Relaxed surfaces of CuH4P2O4 (P21/c)

Miller indices refer to the conventional cell with roughly a = 7.2 Å, b = 5.3 Å, c = 6.2 Å, beta = 98.7°. A slab's termination, or an adsorbate's site, needn't be the most stable one. Unless it was free, the lattice is the bulk crystal's, which may come from another functional.

A (100) slab (4 Cu, 16 H, 16 O and 8 P atoms, net moment 4 μB), relaxed in r2SCAN+rVV10:
44
Lattice="5.2603 0 0 0 6.1472 0 0 0 27.2001" pbc="T T F"
H 0.085 0.702 7.067
H 2.545 3.775 7.067
H 4.843 2.647 8.02
H 3.048 5.72 8.02
P 0.237 1.431 8.262
P 2.393 4.505 8.262
O 1.728 1.667 8.435
O 0.903 4.741 8.435
O 4.732 0.757 9.395
O 3.158 3.831 9.395
Cu 2.63 2.077 10.102
Cu 0 5.151 10.102
O 2.093 0.328 10.821
O 0.537 3.402 10.821
O 3.541 2.479 11.765
O 4.349 5.552 11.765
P 5.025 2.744 11.96
P 2.866 5.818 11.96
H 0.434 1.539 12.231
H 2.196 4.613 12.231
H 2.739 0.415 13.147
H 5.151 3.488 13.147
H 2.521 2.768 14.053
H 0.109 5.842 14.053
H 4.826 1.644 14.969
H 3.064 4.718 14.969
P 0.236 0.439 15.241
P 2.395 3.513 15.241
O 1.719 0.704 15.435
O 0.911 3.778 15.435
O 3.167 2.855 16.379
O 4.723 5.928 16.379
Cu 2.631 1.106 17.098
Cu 0 4.18 17.098
O 0.528 2.426 17.805
O 2.102 5.499 17.805
O 3.533 1.516 18.765
O 4.358 4.59 18.765
P 5.023 1.752 18.938
P 2.868 4.825 18.938
H 0.418 0.537 19.18
H 2.213 3.61 19.18
H 5.175 2.481 20.133
H 2.715 5.555 20.133

A (100) slab with CO added as an adsorbate (1 C, 4 Cu, 16 H, 17 O and 8 P atoms, net moment 4 μB), relaxed in r2SCAN+rVV10 with the first 32 atoms held:
46
Lattice="5.2603 0 0 0 6.1472 0 0 0 27.2001" pbc="T T F"
H 0.085 0.702 5.817
H 2.545 3.775 5.817
H 4.843 2.647 6.77
H 3.048 5.72 6.77
P 0.237 1.431 7.012
P 2.393 4.505 7.012
O 1.728 1.667 7.185
O 0.903 4.741 7.185
O 4.732 0.757 8.145
O 3.158 3.831 8.145
Cu 2.63 2.077 8.852
Cu 0 5.151 8.852
O 2.093 0.328 9.571
O 0.537 3.402 9.571
O 3.541 2.479 10.515
O 4.349 5.552 10.515
P 5.025 2.744 10.71
P 2.866 5.818 10.71
H 0.434 1.539 10.981
H 2.196 4.613 10.981
H 2.739 0.415 11.897
H 5.151 3.488 11.897
H 2.521 2.768 12.803
H 0.109 5.842 12.803
H 4.826 1.644 13.719
H 3.064 4.718 13.719
P 0.236 0.439 13.991
P 2.395 3.513 13.991
O 1.719 0.704 14.185
O 0.911 3.778 14.185
O 3.167 2.855 15.129
O 4.723 5.928 15.129
Cu 2.631 1.105 15.848
Cu 5.259 4.178 15.846
O 0.527 2.419 16.548
O 2.099 5.502 16.553
O 3.537 1.506 17.517
O 4.354 4.585 17.51
P 5.027 1.754 17.69
P 2.863 4.818 17.682
H 2.206 3.6 17.902
H 0.428 0.546 17.952
H 5.171 2.502 18.872
H 2.704 5.532 18.885
C 2.27 1.908 20.37
O 3.004 2.717 20.649

A (100) slab (4 Cu, 16 H, 16 O and 8 P atoms, net moment 4 μB), relaxed in HSE06+D4 with the first 32 atoms held:
44
Lattice="5.2603 0 0 0 6.1472 0 0 0 27.2001" pbc="T T F"
H 0.085 0.702 5.817
H 2.545 3.775 5.817
H 4.843 2.647 6.77
H 3.048 5.72 6.77
P 0.237 1.431 7.012
P 2.393 4.505 7.012
O 1.728 1.667 7.185
O 0.903 4.741 7.185
O 4.732 0.757 8.145
O 3.158 3.831 8.145
Cu 2.63 2.077 8.852
Cu 0 5.151 8.852
O 2.093 0.328 9.571
O 0.537 3.402 9.571
O 3.541 2.479 10.515
O 4.349 5.552 10.515
P 5.025 2.744 10.71
P 2.866 5.818 10.71
H 0.434 1.539 10.981
H 2.196 4.613 10.981
H 2.739 0.415 11.897
H 5.151 3.488 11.897
H 2.521 2.768 12.803
H 0.109 5.842 12.803
H 4.826 1.644 13.719
H 3.064 4.718 13.719
P 0.236 0.439 13.991
P 2.395 3.513 13.991
O 1.719 0.704 14.185
O 0.911 3.778 14.185
O 3.167 2.855 15.129
O 4.723 5.928 15.129
Cu 2.63 1.108 15.857
Cu 0 4.182 15.857
O 0.534 2.436 16.592
O 2.096 5.51 16.592
O 3.542 1.526 17.521
O 4.348 4.599 17.521
P 5.023 1.765 17.714
P 2.867 4.839 17.714
H 0.411 0.553 17.973
H 2.219 3.627 17.973
H 5.164 2.502 18.903
H 2.726 5.576 18.903

A (100) slab with CO added as an adsorbate (1 C, 4 Cu, 16 H, 17 O and 8 P atoms, net moment 4 μB), relaxed in HSE06+D4 with the first 32 atoms held:
46
Lattice="5.2603 0 0 0 6.1472 0 0 0 27.2001" pbc="T T F"
H 0.085 0.702 5.817
H 2.545 3.775 5.817
H 4.843 2.647 6.77
H 3.048 5.72 6.77
P 0.237 1.431 7.012
P 2.393 4.505 7.012
O 1.728 1.667 7.185
O 0.903 4.741 7.185
O 4.732 0.757 8.145
O 3.158 3.831 8.145
Cu 2.63 2.077 8.852
Cu 0 5.151 8.852
O 2.093 0.328 9.571
O 0.537 3.402 9.571
O 3.541 2.479 10.515
O 4.349 5.552 10.515
P 5.025 2.744 10.71
P 2.866 5.818 10.71
H 0.434 1.539 10.981
H 2.196 4.613 10.981
H 2.739 0.415 11.897
H 5.151 3.488 11.897
H 2.521 2.768 12.803
H 0.109 5.842 12.803
H 4.826 1.644 13.719
H 3.064 4.718 13.719
P 0.236 0.439 13.991
P 2.395 3.513 13.991
O 1.719 0.704 14.185
O 0.911 3.778 14.185
O 3.167 2.855 15.129
O 4.723 5.928 15.129
Cu 2.63 1.108 15.858
Cu 5.258 4.179 15.855
O 0.531 2.43 16.587
O 2.097 5.512 16.59
O 3.545 1.517 17.525
O 4.345 4.593 17.518
P 5.025 1.763 17.715
P 2.864 4.829 17.709
H 2.212 3.616 17.946
H 0.418 0.556 17.984
H 5.161 2.508 18.898
H 2.717 5.547 18.909
C 2.267 1.874 20.453
O 2.998 2.674 20.743
